Relaxed point defects in ZnCN2 (P4122)

Each is one defect in a periodic cell, named by the atoms that it adds and removes. Nearby atoms may have rearranged, and its site needn't be the most stable one. Unless it was free, the lattice is the bulk crystal's, which may come from another functional.

One N vacancy (C32N63Zn32, charge +1), relaxed in r2SCAN:
127
Lattice="6.6619 6.6619 0 -6.6619 6.6619 0 0 0 18.2619" pbc="T T T"
C 3.352 7.985 0.02
C 0 11.308 0.02
C 0.036 1.717 0.38
N 0.33 4.629 1.145
N -3.019 4.643 1.178
N 3.673 4.649 1.173
N 0.311 7.879 1.164
N -3.109 7.966 1.178
N 3.654 7.972 1.209
N 0.356 11.198 1.186
Zn 0.281 2.859 2.115
Zn 0.338 6.226 2.313
Zn -2.993 6.301 2.275
Zn 3.656 6.296 2.287
Zn 0.318 9.467 2.305
Zn -3.035 9.634 2.268
Zn 3.647 9.641 2.289
Zn 0.337 12.467 2.602
N -1.312 2.927 3.325
N 1.893 2.913 3.297
N -4.663 6.295 3.409
N -1.346 6.305 3.382
N 2 6.288 3.395
N 5.325 6.306 3.398
N -1.365 9.644 3.365
N 1.969 9.645 3.384
C -1.324 3.285 4.501
C 1.921 3.271 4.474
C -1.36 9.979 4.549
C -1.345 6.647 4.561
C 2 6.641 4.571
C -4.669 6.655 4.591
C 5.327 6.665 4.582
C 1.974 9.979 4.568
N 1.968 3.626 5.648
N -1.345 3.64 5.675
N -1.337 6.991 5.737
N 2.003 6.996 5.744
N 5.325 7.016 5.748
N -1.352 10.326 5.723
N 1.984 10.326 5.742
N -4.662 7.008 5.757
Zn -2.978 3.673 6.824
Zn 0.326 3.702 6.797
Zn 3.62 3.673 6.804
Zn 0.339 7.03 6.84
Zn 0.319 10.363 6.849
Zn 0.342 0.388 6.88
Zn -2.969 7.006 6.872
Zn 3.658 7.012 6.871
N 0.317 2.056 7.945
N -3.002 5.323 7.944
N 0.315 5.343 7.921
N 3.624 5.319 7.927
N -3.029 8.682 7.932
N 0.315 8.687 7.936
N 3.662 8.677 7.95
N 0.309 12.027 7.944
C -0.002 2.036 9.13
C -3.329 5.331 9.127
C 0 5.336 9.107
C 3.319 5.333 9.116
C -3.351 8.682 9.116
C -0.003 8.683 9.121
C 3.343 8.68 9.135
C -0.006 12.021 9.13
N -0.322 2.02 10.314
N -3.658 5.345 10.309
N -0.317 5.338 10.292
N 3.013 5.352 10.304
N -3.675 8.685 10.299
N -0.322 8.683 10.304
N 3.025 8.686 10.319
N -0.322 12.019 10.315
Zn -0.337 0.365 11.41
Zn -3.655 3.695 11.42
Zn -0.332 3.697 11.413
Zn 2.996 3.693 11.4
Zn -3.672 7.026 11.392
Zn -0.33 7.016 11.386
Zn 3.005 7.022 11.403
Zn -0.325 10.353 11.399
N -1.986 3.675 12.543
N 1.344 3.673 12.53
N -5.322 7.015 12.532
N -1.993 7.016 12.488
N 1.34 7.009 12.499
N 4.67 7.01 12.542
N -1.989 10.351 12.498
N 1.341 10.352 12.516
C -1.971 3.324 13.716
C 1.335 3.324 13.703
C -5.329 6.717 13.716
C -1.989 6.667 13.662
C 1.351 6.673 13.678
C 4.69 6.716 13.728
C -1.982 10.026 13.679
C 1.345 10.024 13.696
N -1.985 6.314 14.839
N -1.967 2.971 14.895
N 1.329 2.972 14.883
N 1.356 6.336 14.859
N -5.33 6.418 14.912
N 4.697 6.421 14.925
N -1.979 9.702 14.863
N 1.345 9.7 14.881
Zn -0.328 6.351 15.937
Zn -0.312 12.92 15.941
Zn -0.319 3.05 15.969
Zn -3.633 6.307 15.957
Zn 2.989 6.323 15.982
Zn 3.003 9.644 15.975
Zn -3.651 9.657 15.956
Zn -0.33 9.671 15.963
N -3.614 7.99 17.041
N -3.667 4.66 17.073
N -0.343 4.705 17.054
N 3.001 4.663 17.075
N -0.309 8.016 17.058
N 3.069 7.996 17.089
N -0.344 11.37 17.109
N -0.16 1.521 17.497
C -0.004 4.691 18.231
C -3.353 7.979 18.237
C 0 7.954 18.242
C -3.341 4.654 18.256
C 3.336 4.659 18.255

One N vacancy (C32N63Zn32, charge -1), loosely relaxed in r2SCAN:
127
Lattice="6.6619 6.6619 0 -6.6619 6.6619 0 0 0 18.2619" pbc="T T T"
C 3.328 7.981 0.016
C 0.104 1.339 0.551
N -3.018 4.641 1.172
N 3.662 4.643 1.167
N 0.358 4.803 1.151
N -3.084 7.977 1.168
N 0.273 7.994 1.183
N 3.592 7.975 1.211
N 0.343 11.197 1.163
Zn 0.261 2.882 1.896
Zn -6.404 6.472 1.882
Zn -3.067 6.3 2.269
Zn 0.314 6.349 2.328
Zn 3.661 6.291 2.286
Zn -3.061 9.634 2.271
Zn 0.307 9.626 2.328
Zn 3.658 9.637 2.287
N -1.31 3.01 3.316
N 1.869 3 3.277
N 5.356 6.345 3.314
N -4.802 6.383 3.266
N 1.991 6.34 3.407
N -1.405 6.352 3.386
N -1.403 9.636 3.395
N 1.987 9.643 3.407
C -1.326 3.329 4.496
C 1.906 3.318 4.458
C -4.756 6.673 4.454
C 5.335 6.66 4.495
C -1.387 6.671 4.57
C 1.987 6.667 4.588
C -1.386 9.983 4.57
C 1.985 9.986 4.584
N 1.952 3.644 5.65
N -1.338 3.655 5.687
N -4.707 6.966 5.653
N 5.321 6.979 5.688
N -1.366 10.327 5.749
N -1.363 6.995 5.754
N 1.984 6.998 5.77
N 1.988 10.325 5.764
Zn 0.322 0.366 6.782
Zn -2.97 3.675 6.815
Zn 0.322 3.67 6.788
Zn 3.596 3.678 6.793
Zn -3.066 7.002 6.796
Zn 0.314 7.007 6.848
Zn 3.693 7.012 6.817
Zn 0.316 10.365 6.835
N 0.304 2.008 7.935
N -3.03 5.338 7.94
N 0.303 5.315 7.94
N 3.623 5.327 7.935
N -3.078 8.664 7.921
N 0.304 8.682 7.942
N 0.307 12.032 7.94
N 3.673 8.666 7.953
C -0.002 2.001 9.124
C -3.33 5.328 9.13
C -0.004 5.306 9.128
C 3.322 5.329 9.125
C -3.375 8.661 9.111
C -0.004 8.675 9.128
C 3.368 8.663 9.142
C -0.004 12.028 9.126
N -0.309 2 10.314
N -3.631 5.324 10.321
N -0.311 5.307 10.317
N 3.019 5.336 10.315
N -3.676 8.663 10.302
N -0.314 8.674 10.316
N 3.063 8.663 10.331
N -0.315 12.025 10.314
Zn 2.97 3.671 11.429
Zn -3.69 7.008 11.427
Zn -0.319 7 11.398
Zn 3.052 7.001 11.446
Zn -0.319 10.361 11.406
Zn -0.323 0.358 11.456
Zn -3.605 3.675 11.451
Zn -0.323 3.656 11.453
N -1.987 7.006 12.49
N 1.356 6.999 12.502
N -1.988 10.334 12.488
N 1.359 10.337 12.503
N -1.96 3.654 12.596
N 1.339 3.655 12.573
N -5.32 6.989 12.565
N 4.698 6.98 12.585
C -1.983 6.659 13.668
C 1.376 6.662 13.683
C -1.981 9.995 13.667
C 1.374 9.993 13.682
C -1.921 3.306 13.779
C 1.322 3.31 13.757
C -5.338 6.681 13.759
C 4.741 6.69 13.782
N -1.982 6.314 14.843
N -1.98 9.654 14.844
N 1.306 2.969 14.932
N 1.39 6.327 14.862
N -5.359 6.378 14.944
N 1.386 9.646 14.858
N -1.893 2.965 14.955
N 4.779 6.403 14.972
Zn -0.314 6.33 15.946
Zn -0.313 9.665 15.949
Zn -3.654 6.291 15.964
Zn 3.046 6.307 15.982
Zn -3.653 9.639 15.963
Zn 3.04 9.632 15.98
Zn -0.284 2.876 16.265
Zn 6.381 6.467 16.284
N -3.566 7.975 17.028
N -3.666 4.645 17.069
N 3.009 4.646 17.065
N -0.343 4.721 17.067
N -0.274 8 17.053
N 3.068 7.981 17.08
N -0.338 11.283 17.072
N -0.104 1.343 17.523
C 3.335 4.647 18.248
C 0.008 4.784 18.243
C -3.325 7.979 18.228
C -3.341 4.646 18.252
C 0 7.998 18.251
C 0.004 11.221 18.252

One Zn vacancy (C32N64Zn31, charge -2), loosely relaxed in r2SCAN:
127
Lattice="6.6619 6.6619 0 -6.6619 6.6619 0 0 0 18.2619" pbc="T T T"
C -0.003 4.611 -0.001
C -0.003 7.925 -0.001
N 0.357 1.29 1.15
N -2.921 4.589 1.134
N -2.928 7.951 1.145
N 0.367 11.234 1.138
N 0.348 4.609 1.172
N 3.649 4.593 1.153
N 0.35 7.925 1.171
N 3.651 7.951 1.158
Zn 0.375 2.915 2.302
Zn -2.946 6.25 2.276
Zn 0.377 6.255 2.316
Zn 3.704 6.254 2.288
Zn -2.951 9.588 2.297
Zn 0.374 9.591 2.293
Zn 3.714 9.595 2.293
Zn 0.38 12.893 2.322
N -4.611 6.241 3.29
N 5.367 6.242 3.299
N -1.295 2.997 3.382
N 2.037 2.993 3.369
N -1.296 6.311 3.389
N 2.035 6.311 3.393
N -1.293 9.623 3.386
N 2.037 9.618 3.367
C -4.484 6.709 4.449
C 2.044 3.363 4.542
C 5.233 6.696 4.462
C 2.045 9.974 4.544
C -1.297 3.348 4.56
C -1.291 6.663 4.569
C 2.013 6.665 4.573
C -1.3 9.983 4.561
N -4.344 7.174 5.541
N 5.089 7.149 5.559
N -1.293 3.717 5.727
N 2.053 3.752 5.701
N -1.281 7.011 5.74
N 1.995 7.014 5.743
N -1.3 10.332 5.734
N 2.052 10.318 5.717
Zn -2.948 3.734 6.841
Zn 0.393 3.692 6.821
Zn 3.702 3.721 6.843
Zn 0.364 7.047 6.844
Zn 0.387 10.404 6.815
Zn -2.989 7.073 6.862
Zn 3.723 7.066 6.866
N -2.953 5.389 7.965
N 0.333 5.4 7.951
N 3.654 5.383 7.96
N -2.923 8.733 7.992
N 0.337 8.68 7.951
N 3.644 8.731 7.974
N 0.481 11.776 8.135
N 0.508 2.332 8.159
C -3.314 5.384 9.135
C -0.001 5.389 9.125
C 3.319 5.383 9.137
C 0 8.696 9.125
C -3.301 8.725 9.155
C 3.312 8.725 9.151
C 0.036 11.918 9.236
C 0.049 2.191 9.253
N -3.658 5.387 10.314
N -0.341 5.383 10.309
N 2.97 5.39 10.316
N -3.661 8.718 10.33
N -0.342 8.716 10.308
N 2.968 8.719 10.331
N -0.412 2.066 10.415
N -0.41 12.05 10.402
Zn -3.703 3.737 11.411
Zn -0.386 3.736 11.426
Zn 2.952 3.734 11.406
Zn -3.731 7.057 11.399
Zn -0.385 7.056 11.384
Zn 2.955 7.061 11.411
Zn 6.252 7.06 11.378
Zn -0.384 10.387 11.414
N -5.356 7.042 12.547
N -2.034 7.032 12.525
N 1.285 7.036 12.528
N -2.045 10.335 12.545
N 1.31 10.336 12.541
N -2.048 3.764 12.567
N 1.312 3.757 12.555
N 4.595 7.052 12.561
C -2.038 3.357 13.72
C 1.306 3.352 13.71
C -5.361 6.657 13.706
C -2.033 6.661 13.692
C 1.284 6.661 13.693
C 4.605 6.659 13.717
C -2.039 9.966 13.711
C 1.306 9.968 13.707
N 1.293 2.948 14.872
N -2.03 2.951 14.881
N -5.379 6.269 14.875
N -2.04 6.287 14.863
N 1.28 6.284 14.863
N 4.615 6.265 14.882
N -2.034 9.591 14.882
N 1.294 9.594 14.879
Zn -0.373 2.923 15.981
Zn -3.722 6.264 15.966
Zn -0.389 6.253 15.972
Zn 2.939 6.261 15.97
Zn -3.712 9.586 15.974
Zn -0.376 9.579 15.981
Zn 2.955 9.591 15.974
Zn -0.387 12.916 15.974
N -0.373 1.268 17.07
N -3.689 4.609 17.067
N -0.357 4.604 17.084
N 2.948 4.605 17.066
N -3.693 7.932 17.077
N -0.36 7.92 17.085
N 2.953 7.936 17.069
N -0.376 11.257 17.063
C -0.006 1.286 18.245
C -3.305 4.601 18.235
C 3.301 4.601 18.243
C -3.31 7.946 18.245
C 3.305 7.948 18.247
C -0.003 11.246 18.236

One Zn vacancy (C32N64Zn31, charge -1, atomic moments summing to 0.7 μB), loosely relaxed in r2SCAN:
127
Lattice="6.6619 6.6619 0 -6.6619 6.6619 0 0 0 18.2619" pbc="T T T"
C -0.004 4.62 0
C -0.002 7.935 0
N 0.361 1.3 1.144
N -2.926 4.59 1.136
N -2.933 7.943 1.147
N 0.37 11.253 1.133
N 0.352 4.622 1.173
N 3.659 4.594 1.151
N 0.354 7.937 1.172
N 3.659 7.943 1.156
Zn -2.93 2.929 2.272
Zn 0.387 2.932 2.281
Zn -2.923 6.249 2.255
Zn 0.377 6.268 2.311
Zn 3.696 6.253 2.268
Zn -2.938 9.589 2.274
Zn 0.391 9.606 2.271
Zn 0.372 12.916 2.271
N -4.622 6.281 3.272
N 5.375 6.284 3.289
N -1.283 2.982 3.377
N 2.048 2.98 3.365
N -1.296 6.317 3.399
N 2.04 6.316 3.395
N -1.282 9.651 3.374
N 2.051 9.657 3.363
C 2.056 3.339 4.54
C -4.511 6.679 4.455
C 5.256 6.673 4.473
C 2.056 9.994 4.544
C -1.288 3.332 4.554
C -1.296 6.666 4.579
C 2.023 6.666 4.575
C -1.289 9.992 4.554
N -4.393 7.072 5.579
N 5.136 7.055 5.6
N -1.285 3.69 5.726
N 2.067 3.708 5.707
N 2.009 7.014 5.747
N -1.287 10.331 5.731
N 2.063 10.328 5.722
N -1.289 7.011 5.752
Zn -2.931 3.739 6.848
Zn 0.403 3.698 6.816
Zn 3.72 3.733 6.848
Zn 0.369 7.046 6.849
Zn 0.4 10.399 6.814
Zn -2.979 7.077 6.885
Zn 3.717 7.071 6.881
N 0.344 5.388 7.948
N 0.35 8.687 7.949
N -2.967 5.385 7.974
N 3.66 5.385 7.967
N -2.952 8.742 7.991
N 3.664 8.733 7.973
N 0.43 2.287 8.122
N 0.412 11.814 8.103
C -3.326 5.384 9.146
C 0.001 5.38 9.122
C 3.325 5.385 9.144
C 0.003 8.701 9.122
C 0.023 2.168 9.242
C -3.32 8.733 9.16
C 3.332 8.727 9.151
C 0.017 11.937 9.226
N -3.674 5.391 10.323
N -0.345 5.378 10.302
N 2.984 5.393 10.325
N -3.678 8.727 10.334
N -0.347 8.718 10.301
N 2.995 8.724 10.333
N -0.388 2.057 10.421
N -0.38 12.056 10.408
Zn -0.382 0.395 11.421
Zn -3.725 3.741 11.425
Zn -0.414 3.747 11.441
Zn 2.932 3.74 11.425
Zn -3.711 7.067 11.419
Zn -0.373 7.057 11.386
Zn 2.963 7.067 11.425
Zn -0.406 10.374 11.426
N 1.285 3.747 12.548
N -2.02 7.037 12.526
N 1.293 7.039 12.524
N -2.061 10.343 12.546
N 1.286 10.344 12.539
N -2.065 3.76 12.564
N -5.343 7.046 12.556
N 4.611 7.052 12.561
C 1.285 3.348 13.707
C -2.053 3.356 13.72
C -5.35 6.659 13.716
C -2.023 6.661 13.692
C 1.289 6.661 13.69
C 4.614 6.66 13.719
C -2.053 9.968 13.712
C 1.288 9.971 13.705
N -2.045 2.954 14.88
N 1.278 2.953 14.869
N -5.368 6.269 14.882
N -2.032 6.284 14.861
N 1.283 6.281 14.858
N 4.618 6.267 14.883
N -2.047 9.589 14.88
N 1.282 9.593 14.874
Zn -0.389 2.933 15.981
Zn -3.706 6.255 15.967
Zn -0.381 6.258 15.974
Zn 2.938 6.254 15.966
Zn -3.728 9.581 15.972
Zn -0.39 9.579 15.976
Zn 2.938 9.584 15.972
Zn -0.382 12.919 15.972
N -0.373 1.274 17.067
N -3.691 4.6 17.068
N -0.362 4.61 17.088
N 2.947 4.6 17.066
N -3.69 7.928 17.076
N -0.361 7.927 17.088
N 2.949 7.93 17.07
N -0.375 11.259 17.06
C -0.005 1.293 18.239
C -3.309 4.597 18.235
C 3.305 4.598 18.24
C -3.312 7.94 18.244
C 3.306 7.941 18.245
C -0.002 11.256 18.23

One C vacancy (C31N64Zn32, charge -2), loosely relaxed in r2SCAN:
127
Lattice="6.6619 6.6619 0 -6.6619 6.6619 0 0 0 18.2619" pbc="T T T"
C -3.337 4.649 0.002
C 0.001 4.745 0.001
C 0.001 8.004 -0.001
C 3.315 7.977 0.017
N 0.457 1.359 0.577
N 3.638 4.642 1.184
N -3.044 4.65 1.191
N 0.28 4.713 1.195
N -2.976 7.976 1.161
N 0.287 8.003 1.193
N 3.576 7.97 1.213
N 0.28 11.307 1.19
Zn 0.305 2.785 1.904
Zn -6.358 6.58 1.894
Zn -3.059 6.319 2.266
Zn 0.292 6.326 2.305
Zn 3.651 6.297 2.278
Zn -3.054 9.62 2.259
Zn 3.64 9.632 2.273
Zn 0.288 9.679 2.293
N -1.359 3.002 3.329
N 1.895 2.972 3.291
N 5.319 6.35 3.331
N -4.776 6.413 3.284
N 1.968 6.334 3.4
N -1.404 6.351 3.398
N -1.401 9.645 3.399
N 1.959 9.66 3.398
C -1.358 3.324 4.503
C 1.928 3.299 4.467
C -4.733 6.687 4.473
C 5.307 6.661 4.509
C -1.381 6.674 4.578
C 1.972 6.661 4.579
C -1.381 9.988 4.574
C 1.969 9.991 4.576
N 1.964 3.634 5.659
N -1.338 3.656 5.699
N -4.692 6.964 5.678
N 5.319 6.981 5.707
N -1.355 7.004 5.763
N 1.979 6.991 5.764
N -1.359 10.324 5.756
N 1.983 10.318 5.762
Zn 0.322 0.354 6.794
Zn -2.975 3.676 6.822
Zn 0.325 3.658 6.792
Zn 3.602 3.673 6.802
Zn -3.056 7.002 6.812
Zn 3.684 7.011 6.827
Zn 0.317 10.356 6.846
Zn 0.318 6.997 6.858
N 0.325 1.998 7.948
N -3.023 5.337 7.946
N 0.315 5.308 7.945
N 3.623 5.322 7.938
N -3.061 8.663 7.929
N 0.315 8.67 7.948
N 0.319 12.015 7.95
N 3.668 8.666 7.956
C 0 1.994 9.131
C -3.324 5.325 9.136
C -0.001 5.304 9.131
C 3.322 5.323 9.128
C -3.366 8.659 9.118
C -0.001 8.666 9.133
C 3.364 8.66 9.145
C 0 12.011 9.135
N -0.326 1.996 10.315
N -3.624 5.318 10.326
N -0.317 5.306 10.316
N 3.021 5.33 10.318
N -3.672 8.66 10.306
N -0.318 8.667 10.318
N 3.06 8.659 10.334
N -0.319 12.013 10.319
Zn 2.974 3.668 11.443
Zn -3.682 7.006 11.44
Zn -0.319 6.994 11.409
Zn -0.315 10.353 11.422
Zn -0.321 0.355 11.473
Zn -3.599 3.67 11.462
Zn -0.324 3.657 11.472
Zn 3.056 6.997 11.453
N -1.978 6.995 12.502
N 1.355 7.004 12.502
N -1.983 10.323 12.502
N 1.362 10.328 12.507
N -1.961 3.646 12.607
N 1.338 3.661 12.566
N -5.318 6.989 12.559
N 4.694 6.976 12.59
C -1.971 6.658 13.685
C 1.38 6.668 13.685
C -1.968 9.99 13.686
C 1.385 9.985 13.688
C -1.924 3.304 13.797
C 1.357 3.324 13.761
C -5.308 6.663 13.755
C 4.734 6.692 13.793
N 1.36 2.996 14.933
N -5.321 6.347 14.932
N -1.967 6.325 14.863
N 1.402 6.337 14.863
N 1.406 9.636 14.861
N -1.956 9.653 14.863
N -1.891 2.971 14.97
N 4.777 6.413 14.981
Zn -3.652 6.297 15.981
Zn -0.293 6.324 15.957
Zn 3.056 6.321 15.993
Zn -3.639 9.633 15.986
Zn 3.057 9.621 15.998
Zn -0.284 9.677 15.966
Zn -0.303 2.783 16.358
Zn 6.355 6.587 16.369
N -3.574 7.971 17.047
N -3.633 4.642 17.074
N -0.278 4.714 17.07
N 3.047 4.653 17.068
N -0.285 8.003 17.067
N 2.977 7.978 17.099
N -0.277 11.309 17.063
N -0.471 1.36 17.683
C -3.313 7.976 18.243
C 3.342 4.65 18.257
C 0.001 11.279 18.258

One C vacancy (C31N64Zn32, charge -1, atomic moments summing to 0.7 μB), loosely relaxed in r2SCAN:
127
Lattice="6.6619 6.6619 0 -6.6619 6.6619 0 0 0 18.2619" pbc="T T T"
C -3.336 4.654 0.001
C -0.001 4.769 -0.001
C 0.001 8.01 -0.001
C 3.316 7.987 0.015
N 0.189 1.365 0.663
N 3.639 4.649 1.183
N -3.035 4.65 1.189
N 0.308 4.743 1.185
N -3.024 7.983 1.173
N 0.283 8.007 1.193
N 3.584 7.978 1.208
N 0.304 11.281 1.185
Zn 0.279 2.861 1.937
Zn -6.386 6.516 1.916
Zn -3.057 6.314 2.278
Zn 0.309 6.337 2.32
Zn 3.655 6.299 2.287
Zn -3.055 9.637 2.281
Zn 3.654 9.638 2.287
Zn 0.305 9.67 2.316
N -1.308 2.987 3.309
N 1.871 2.978 3.284
N -4.798 6.429 3.265
N 5.359 6.393 3.299
N -1.398 6.347 3.394
N 1.984 6.34 3.401
N -1.396 9.659 3.398
N 1.98 9.666 3.398
C -1.326 3.31 4.488
C 1.908 3.301 4.464
C -4.754 6.693 4.459
C 5.336 6.679 4.488
C -1.382 6.665 4.578
C 1.982 6.661 4.583
C -1.381 9.991 4.578
C 1.98 9.992 4.58
N -1.343 3.639 5.678
N 1.954 3.63 5.654
N -4.703 6.96 5.663
N 5.317 6.968 5.687
N -1.36 6.985 5.763
N 1.983 6.984 5.767
N -1.364 10.318 5.761
N 1.985 10.315 5.764
Zn 0.32 0.347 6.795
Zn -2.972 3.665 6.821
Zn 0.32 3.654 6.798
Zn 3.595 3.666 6.804
Zn -3.062 6.994 6.808
Zn 3.688 6.997 6.825
Zn 0.318 10.353 6.85
Zn 0.318 6.99 6.861
N 0.301 1.993 7.943
N -3.031 5.327 7.944
N 0.303 5.298 7.945
N 3.621 5.317 7.941
N -3.081 8.655 7.932
N 0.309 8.666 7.948
N 0.307 12.019 7.948
N 3.675 8.656 7.953
C 0 1.988 9.133
C -3.326 5.318 9.135
C -0.002 5.291 9.134
C 3.325 5.317 9.133
C -3.378 8.651 9.123
C -0.002 8.661 9.135
C 3.377 8.651 9.144
C -0.002 12.016 9.136
N -0.303 1.988 10.324
N -3.623 5.313 10.327
N -0.307 5.293 10.323
N 3.029 5.322 10.324
N -3.678 8.651 10.313
N -0.313 8.661 10.321
N 3.079 8.651 10.335
N -0.311 12.014 10.323
Zn 2.974 3.66 11.44
Zn -3.685 6.994 11.436
Zn -0.316 6.986 11.402
Zn -0.315 10.348 11.413
Zn -0.319 0.344 11.466
Zn -3.593 3.662 11.455
Zn -0.319 3.651 11.466
Zn 3.062 6.991 11.45
N -1.98 6.99 12.497
N 1.361 6.99 12.5
N -1.983 10.322 12.499
N 1.366 10.326 12.504
N -1.955 3.642 12.613
N 1.344 3.649 12.586
N -5.315 6.977 12.576
N 4.702 6.971 12.6
C -1.978 6.659 13.679
C 1.382 6.662 13.683
C -1.977 9.992 13.681
C 1.383 9.991 13.685
C -1.907 3.305 13.8
C 1.327 3.313 13.774
C -5.334 6.68 13.774
C 4.753 6.696 13.802
N -1.979 6.33 14.86
N 1.399 6.336 14.865
N -1.975 9.66 14.861
N 1.398 9.652 14.863
N -1.871 2.976 14.979
N 1.309 2.984 14.951
N -5.358 6.387 14.961
N 4.797 6.424 14.995
Zn -0.302 6.341 15.946
Zn -3.653 6.303 15.976
Zn 3.057 6.32 15.984
Zn -3.651 9.643 15.976
Zn 3.056 9.64 15.984
Zn -0.3 9.673 15.95
Zn -0.276 2.866 16.329
Zn 6.386 6.519 16.347
N -3.639 4.652 17.074
N -0.31 4.749 17.076
N 3.033 4.657 17.069
N -3.585 7.983 17.051
N -0.283 8.011 17.067
N 3.022 7.989 17.086
N -0.304 11.285 17.072
N -0.183 1.367 17.6
C -3.316 7.986 18.244
C 3.336 4.656 18.257
C 0 11.262 18.259

One interstitial N atom (C32N65Zn32, charge +1), loosely relaxed in r2SCAN:
129
Lattice="6.6619 6.6619 0 -6.6619 6.6619 0 0 0 18.2619" pbc="T T T"
C -3.32 4.635 0.019
C 3.35 4.639 0.018
C 0.007 7.936 0.026
C 0.028 11.304 0.049
C -3.447 7.966 0.06
N 0.194 0.839 0.581
N 3.837 7.951 1.14
N 0.399 4.489 1.152
N -2.931 4.612 1.183
N 3.746 4.615 1.179
N 0.411 7.844 1.179
N -3.117 7.939 1.243
N 0.421 11.181 1.205
N 0.563 1.098 1.719
Zn -2.899 2.945 2.303
Zn -2.86 6.248 2.326
Zn 0.469 6.172 2.282
Zn 3.802 6.275 2.291
Zn 0.445 9.469 2.314
Zn -2.882 9.627 2.321
Zn 0.459 3.01 2.465
Zn 0.53 12.555 2.612
N -1.268 2.97 3.438
N -1.186 6.275 3.391
N 2.121 6.283 3.376
N -1.223 9.587 3.408
N 2.098 9.557 3.41
N 2.148 3.025 3.475
N 5.423 6.226 3.451
N -4.43 6.09 3.562
C -1.261 3.326 4.617
C -1.208 6.638 4.565
C 2.103 6.641 4.552
C 5.418 6.623 4.619
C 2.088 9.929 4.582
C -1.232 9.954 4.582
C 2.123 3.359 4.657
C -4.497 6.564 4.694
N -1.227 7.003 5.734
N 2.095 7.001 5.723
N -1.234 10.328 5.748
N 2.081 10.308 5.748
N -1.246 3.682 5.786
N 2.098 3.693 5.832
N -4.554 7.027 5.824
N 5.423 7.01 5.777
Zn 0.453 7.068 6.847
Zn -2.915 3.7 6.876
Zn 0.426 3.741 6.898
Zn -2.841 7.034 6.897
Zn 3.746 7.027 6.869
Zn -6.224 7.056 6.903
Zn -2.862 10.363 6.898
Zn 0.438 10.374 6.875
N 0.403 2.057 7.978
N -2.917 5.349 7.98
N 0.404 5.409 7.968
N 3.75 5.366 7.983
N -2.883 8.688 7.998
N 0.397 8.703 7.977
N 3.714 8.684 7.964
N 0.392 12.023 7.984
C 0.019 2.053 9.142
C -3.319 5.377 9.139
C 0.025 5.417 9.135
C 3.364 5.376 9.147
C 0.02 8.71 9.145
C 3.322 8.699 9.126
C -3.276 8.702 9.159
C 0.017 12.024 9.153
N -0.366 2.056 10.306
N -3.723 5.409 10.296
N -0.354 5.424 10.301
N 2.978 5.388 10.312
N -3.668 8.722 10.322
N -0.358 8.722 10.313
N 2.928 8.719 10.288
N -0.358 12.034 10.322
Zn -0.389 0.4 11.392
Zn -0.397 3.749 11.367
Zn 2.964 3.738 11.411
Zn -3.706 7.064 11.417
Zn -0.396 7.075 11.43
Zn 2.915 7.071 11.389
Zn -0.406 10.381 11.429
Zn 2.874 10.4 11.368
N -2.077 3.747 12.421
N 1.282 3.726 12.484
N -5.376 7.06 12.524
N 1.284 7.054 12.543
N 4.608 7.07 12.495
N 1.267 10.377 12.548
N -2.045 7.054 12.553
N -2.046 10.363 12.564
C -2.133 3.435 13.601
C 4.571 6.649 13.643
C 1.294 3.394 13.66
C -5.373 6.687 13.688
C -2.056 6.717 13.73
C 1.267 6.708 13.717
C -2.059 10.007 13.736
C 1.246 10.027 13.722
N -2.181 3.125 14.788
N 1.287 3.065 14.847
N 4.529 6.219 14.795
N -5.375 6.308 14.861
N -2.072 6.38 14.913
N 1.243 6.36 14.897
N -2.075 9.655 14.914
N 1.216 9.683 14.902
Zn -0.472 3.24 15.733
Zn -0.442 12.762 15.781
Zn 2.907 2.982 16.005
Zn -3.742 6.303 16.005
Zn 2.909 6.291 15.976
Zn -0.417 6.37 16.009
Zn -0.428 9.659 16.028
Zn 2.885 9.659 15.977
N -0.544 1.387 16.612
N -3.71 4.653 17.118
N -0.389 4.681 17.097
N 2.953 4.657 17.118
N -0.4 8.019 17.134
N 3.042 7.988 17.077
N -0.369 11.37 17.15
N -3.823 7.988 17.152
C -0.197 1.427 17.76
C 3.416 7.971 18.245
C 0.005 4.573 18.253
